Relaxed point defects in Tl3Pd5 (Pbcm)

Each is one defect in a periodic cell, named by the atoms that it adds and removes. Nearby atoms may have rearranged, and its site needn't be the most stable one. Unless it was free, the lattice is the bulk crystal's, which may come from another functional.

One Pd vacancy (Pd39Tl24), relaxed in r2SCAN:
63
Lattice="0 7.7388 -5.6618 0 15.4777 0 13.5821 30.9553 0" pbc="T T T"
Pd 3.35 21.297 -5.66
Pd 1.088 25.172 -5.654
Pd 10.249 32.887 -5.658
Pd 7.944 36.719 -5.654
Pd 12.516 36.754 -5.66
Pd 10.206 40.637 -5.658
Pd 12.497 44.483 -5.651
Pd 1.105 17.385 -5.644
Pd 5.648 25.154 -5.649
Tl 1.017 12.376 -4.246
Tl 3.379 15.961 -4.246
Pd 3.33 18.687 -4.246
Tl 5.687 19.97 -4.246
Tl 1.003 20.119 -4.246
Pd 5.547 22.642 -4.246
Tl 3.061 23.737 -4.246
Pd 3.424 26.467 -4.246
Pd 7.908 26.512 -4.246
Tl 5.653 28.051 -4.246
Pd 10.158 30.343 -4.246
Tl 7.604 31.401 -4.246
Pd 8.019 34.107 -4.246
Tl 10.508 35.298 -4.246
Pd 10.269 38.015 -4.246
Tl 7.93 39.312 -4.246
Tl 12.578 39.492 -4.246
Tl 10.458 43.076 -4.246
Tl 12.579 47.189 -4.246
Pd 1.088 9.695 -2.839
Pd 3.341 13.576 -2.826
Pd 1.105 17.385 -2.849
Pd 5.619 17.394 -2.821
Pd 3.35 21.297 -2.833
Pd 5.648 25.154 -2.843
Pd 7.96 28.982 -2.812
Pd 10.249 32.887 -2.834
Pd 7.944 36.719 -2.839
Pd 12.516 36.754 -2.833
Pd 10.206 40.637 -2.835
Pd 12.497 44.483 -2.842
Pd 5.549 27.65 -1.455
Tl 0.993 6.986 -1.395
Tl 3.022 11.15 -1.412
Tl 0.993 14.725 -1.436
Tl 5.654 14.846 -1.424
Pd 3.325 16.172 -1.416
Tl 3.022 18.888 -1.419
Pd 5.549 19.911 -1.376
Tl 5.654 22.585 -1.407
Pd 8.057 23.752 -1.382
Pd 3.325 23.911 -1.415
Tl 7.93 26.424 -1.411
Pd 10.271 27.757 -1.398
Tl 10.581 30.485 -1.419
Pd 8.057 31.491 -1.449
Tl 12.594 34.037 -1.425
Tl 7.93 34.163 -1.42
Pd 10.271 35.496 -1.433
Tl 10.581 38.224 -1.412
Tl 12.594 41.775 -1.406
Pd 7.96 21.244 -0.019
Pd 3.341 21.315 -0.005
Pd 5.619 25.133 -0.01
